Relaxed crystal structures

PbBi2Nb2O9 (I4/mmm), relaxed in r2SCAN+rVV10:
{"group": "I4/mmm", "cell": {"a": 3.911, "c": 24.436}, "sites": [["Pb", "2a", 0, 0, 0], ["Bi", "4e", 0, 0, 0.2005], ["Nb", "4e", 0, 0, 0.4114], ["O", "2b", 0, 0, 0.5], ["O", "4d", 0, 0.5, 0.25], ["O", "4e", 0, 0, 0.3352], ["O", "8g", 0, 0.5, 0.0807]]}

PbBi2O6 (P312), relaxed in r2SCAN+rVV10:
{"group": "P312", "cell": {"a": 5.61, "c": 4.874}, "sites": [["Bi", "1a", 0, 0, 0], ["Pb", "1d", "1/3", "2/3", 0.5], ["Bi", "1f", "2/3", "1/3", 0.5], ["O", "6l", 0.3574, 0.0084, 0.266]]}

PbBiVO5 (C2/m), relaxed in r2SCAN+rVV10:
{"group": "C2/m", "cell": {"a": 13.753, "b": 5.52, "c": 6.957, "beta": 113.9}, "sites": [["Bi", "4i", 0.1402, 0, 0.1045], ["Pb", "4i", 0.5181, 0, 0.2808], ["V", "4i", 0.1748, 0, 0.6711], ["O", "4i", 0.1061, 0, 0.3986], ["O", "4i", 0.3082, 0, 0.7409], ["O", "8j", 0.1453, 0.2421, 0.79], ["O", "4g", 0, 0.2391, 0]]}

PbBiSbO6 (P312), relaxed in r2SCAN+rVV10:
{"group": "P312", "cell": {"a": 5.478, "c": 4.892}, "sites": [["Bi", "1a", 0, 0, 0], ["Pb", "1d", "1/3", "2/3", 0.5], ["Sb", "1f", "2/3", "1/3", 0.5], ["O", "6l", 0.3711, 0.0232, 0.2727]]}

PbBiReO7 (P-3), relaxed in r2SCAN+rVV10:
{"group": "P-3", "cell": {"a": 5.625, "c": 12.27}, "sites": [["Pb", "2d", "1/3", "2/3", -0.0018], ["Bi", "2c", 0, 0, 0.1859], ["Re", "2d", "1/3", "2/3", 0.3678], ["O", "6g", 0.3475, -0.0017, 0.0951], ["O", "6g", 0.2899, 0.3567, 0.3196], ["O", "2d", "1/3", "2/3", 0.5065]]}

PbBiTcO7 (P-3), relaxed in r2SCAN+rVV10:
{"group": "P-3", "cell": {"a": 5.615, "c": 12.209}, "sites": [["Pb", "2d", "1/3", "2/3", -0.0016], ["Bi", "2c", 0, 0, 0.1875], ["Tc", "2d", "1/3", "2/3", 0.3674], ["O", "6g", 0.3465, -0.0013, 0.0956], ["O", "6g", 0.2969, 0.361, 0.3191], ["O", "2d", "1/3", "2/3", 0.5052]]}

PbBiReO7 (R-3), relaxed in r2SCAN+rVV10:
{"group": "R-3", "cell": {"a": 5.602, "c": 36.34}, "sites": [["Pb", "6c", 0, 0, 0.3344], ["Bi", "6c", 0, 0, 0.0635], ["Re", "6c", 0, 0, 0.2121], ["O", "18f", 0.3453, 0.0035, 0.0319], ["O", "18f", 0.3775, 0.3378, 0.1047], ["O", "6c", 0, 0, 0.1652]]}

PbBiReO7 (R-3), relaxed in r2SCAN+rVV10:
{"group": "R-3", "cell": {"a": 5.601, "c": 35.684}, "sites": [["Bi", "6c", 0, 0, 0.3343], ["Pb", "6c", 0, 0, 0.0739], ["Re", "6c", 0, 0, 0.2071], ["O", "18f", 0.3679, 0.0035, 0.0321], ["O", "18f", 0.4089, 0.3879, 0.1088], ["O", "6c", 0, 0, 0.1589]]}

PbYBiO6 (P312), relaxed in r2SCAN:
{"group": "P312", "cell": {"a": 5.539, "c": 4.848}, "sites": [["Y", "1a", 0, 0, 0], ["Pb", "1d", "1/3", "2/3", 0.5], ["Bi", "1f", "2/3", "1/3", 0.5], ["O", "6l", 0.3508, 0.0093, 0.2641]]}

PbLaBiO6 (P312), relaxed in r2SCAN+rVV10:
{"group": "P312", "cell": {"a": 5.581, "c": 5.16}, "sites": [["La", "1a", 0, 0, 0], ["Pb", "1d", "1/3", "2/3", 0.5], ["Bi", "1f", "2/3", "1/3", 0.5], ["O", "6l", 0.3633, 0.0093, 0.2739]]}

Ca3Pb2Bi2O12 (R-3), relaxed in r2SCAN:
{"group": "R-3", "cell": {"a": 5.638, "c": 29.752}, "sites": [["Ca", "3a", 0, 0, 0], ["Ca", "6c", 0, 0, 0.1494], ["Pb", "6c", 0, 0, 0.2609], ["Bi", "6c", 0, 0, 0.4196], ["O", "18f", 0.3284, -0.0275, 0.0457], ["O", "18f", -0.3793, 0.0143, 0.1233]]}

Ca2PbBi2O9 (R-3), relaxed in r2SCAN:
{"group": "R-3", "cell": {"a": 5.604, "c": 44.755}, "sites": [["Ca", "6c", 0, 0, 0.0547], ["Ca", "6c", 0, 0, 0.155], ["Pb", "6c", 0, 0, 0.2292], ["Bi", "6c", 0, 0, 0.4459], ["Bi", "6c", 0, 0, 0.3343], ["O", "18f", -0.3611, 0.0049, 0.0254], ["O", "18f", 0.3248, -0.0256, 0.086], ["O", "18f", -0.3811, 0.0133, 0.1377]]}

Ca3Pb2Bi2O12 (R-3), relaxed in r2SCAN+rVV10:
{"group": "R-3", "cell": {"a": 5.63, "c": 29.404}, "sites": [["Ca", "3a", 0, 0, 0], ["Ca", "6c", 0, 0, 0.149], ["Pb", "6c", 0, 0, 0.2616], ["Bi", "6c", 0, 0, 0.4197], ["O", "18f", 0.3273, -0.0285, 0.0452], ["O", "18f", -0.3794, 0.0152, 0.1234]]}

Ca3Pb2Bi2O12 (P-31c), relaxed in r2SCAN+rVV10:
{"group": "P-31c", "cell": {"a": 5.621, "c": 19.824}, "sites": [["Ca", "2d", "2/3", "1/3", 0.25], ["Ca", "4f", "2/3", "1/3", 0.473], ["Pb", "4f", "1/3", "2/3", 0.3613], ["Bi", "4e", 0, 0, 0.3784], ["O", "12i", -0.0048, 0.3101, 0.3191], ["O", "12i", 0.2848, 0.3454, 0.4357]]}

Ca3Pb2Bi2O12 (P1), relaxed in r2SCAN+rVV10:
{"group": "P1", "cell": {"a": 5.61, "b": 5.827, "c": 8.079, "alpha": 90.22, "beta": 89.68, "gamma": 89.99}, "sites": [["Ca", "1a", 0.986, 0.056, 0.25], ["Ca", "1a", 0.0219, 0.9334, 0.7518], ["Ca", "1a", 0.4924, 0.4206, 0.7475], ["Pb", "1a", 0.0085, 0.4922, 0.0098], ["Pb", "1a", 0.5076, -0.0244, 0.4927], ["Bi", "1a", 0.5094, -0.0202, 0.0056], ["Bi", "1a", 0.008, 0.4914, 0.4966], ["O", "1a", 0.1222, 0.4334, 0.2569], ["O", "1a", 0.8907, 0.5347, 0.7486], ["O", "1a", 0.6186, 0.0312, 0.7545], ["O", "1a", 0.3788, 0.9411, 0.2454], ["O", "1a", 0.7074, 0.2739, 0.0616], ["O", "1a", 0.3008, 0.6912, 0.5779], ["O", "1a", 0.2158, 0.1907, 0.9377], ["O", "1a", 0.8522, 0.8156, 0.4592], ["O", "1a", 0.3121, 0.6986, 0.9239], ["O", "1a", 0.7097, 0.2887, 0.4548], ["O", "1a", 0.8425, 0.82, 0.041], ["O", "1a", 0.2087, 0.1986, 0.5682]]}
